Relaxed structures: R-3m B(01-12) on Pbca HfO2(001)

2 cells of B(01-12) on 1 of HfO2(001), with [01-1-1] along [100]; the film is strained by +1.8% and +0.0% in the plane and −0.3% along its normal. The learned potential PET-MAD placed the film on the substrate, for up to three pairs of terminations. DFT then relaxed up to 6 Å on each side of the interface, with the rest of the substrate held and the rest of the film rigid, and the same atoms of each slab alone.

The strained slab of R-3m B(01-12) alone (B120), relaxed in r2SCAN+rVV10:
120
Lattice="5.037 0 0 0 9.9676 0 0 0 30.24" pbc="T T F"
B 1.83 4.181 6.743
B 1.831 9.165 6.743
B 0.488 3.38 7.057
B 0.487 4.982 7.057
B 0.488 8.364 7.057
B 0.488 9.966 7.057
B 1.94 0.78 7.639
B 1.939 2.599 7.639
B 1.939 5.763 7.639
B 1.94 7.583 7.639
B 2.897 4.181 8.073
B 2.898 9.165 8.073
B 4.517 4.181 8.179
B 4.517 9.165 8.179
B 0.439 0.666 8.668
B 0.439 2.712 8.668
B 0.438 5.65 8.668
B 0.439 7.696 8.668
B 2.003 0.065 9.31
B 2.003 3.315 9.311
B 2.003 5.048 9.31
B 2.004 8.299 9.311
B 0.487 4.181 9.687
B 0.487 9.165 9.688
B 4.502 1.691 10.063
B 4.502 6.675 10.063
B 2.976 0.812 10.443
B 2.976 2.57 10.445
B 2.976 5.796 10.443
B 2.976 7.554 10.445
B 4.544 0.242 11.09
B 4.545 3.138 11.093
B 4.544 5.226 11.09
B 4.545 8.122 11.093
B 0.478 1.69 11.547
B 0.478 6.673 11.547
B 2.142 1.688 11.688
B 2.142 6.672 11.688
B 3.102 0.239 12.136
B 3.106 3.149 12.136
B 3.102 5.223 12.136
B 3.106 8.133 12.136
B 4.673 0.805 12.792
B 4.676 2.568 12.797
B 4.673 5.789 12.792
B 4.676 7.552 12.797
B 3.154 1.681 13.17
B 3.154 6.665 13.17
B 2.125 4.186 13.564
B 2.125 9.17 13.564
B 0.609 0.074 13.937
B 0.602 3.303 13.94
B 0.609 5.057 13.937
B 0.602 8.287 13.94
B 2.175 0.644 14.598
B 2.168 2.717 14.594
B 2.175 5.628 14.598
B 2.168 7.701 14.594
B 3.136 4.181 15.048
B 3.136 9.165 15.048
B 4.8 4.18 15.189
B 4.8 9.164 15.189
B 0.727 0.657 15.637
B 0.722 2.731 15.636
B 0.727 5.641 15.637
B 0.722 7.715 15.636
B 2.296 0.076 16.297
B 2.294 3.297 16.293
B 2.296 5.06 16.297
B 2.294 8.281 16.293
B 0.775 4.173 16.671
B 0.775 9.157 16.671
B 4.783 1.694 17.065
B 4.783 6.678 17.065
B 3.259 0.811 17.44
B 3.267 2.566 17.437
B 3.259 5.795 17.44
B 3.267 7.549 17.437
B 4.826 0.225 18.094
B 4.833 3.136 18.099
B 4.826 5.209 18.094
B 4.833 8.12 18.099
B 0.757 1.69 18.548
B 0.757 6.673 18.548
B 2.421 1.688 18.689
B 2.421 6.672 18.689
B 3.38 0.239 19.137
B 3.385 3.149 19.137
B 3.38 5.223 19.137
B 3.385 8.133 19.137
B 4.972 0.805 19.78
B 4.972 2.572 19.784
B 4.972 5.789 19.78
B 4.972 7.556 19.784
B 3.46 1.69 20.175
B 3.46 6.674 20.175
B 2.434 4.182 20.528
B 2.434 9.165 20.528
B 0.923 0.07 20.915
B 0.922 3.307 20.917
B 0.923 5.054 20.915
B 0.922 8.291 20.917
B 2.487 0.667 21.538
B 2.489 2.708 21.536
B 2.487 5.651 21.538
B 2.489 7.692 21.536
B 3.45 4.18 22.034
B 3.45 9.164 22.034
B 0.03 4.183 22.142
B 0.03 9.167 22.142
B 0.988 0.787 22.59
B 0.989 2.585 22.586
B 0.988 5.77 22.59
B 0.989 7.569 22.586
B 2.442 0.007 23.132
B 2.441 3.368 23.129
B 2.442 4.991 23.132
B 2.441 8.351 23.129
B 1.082 4.179 23.478
B 1.082 9.163 23.478
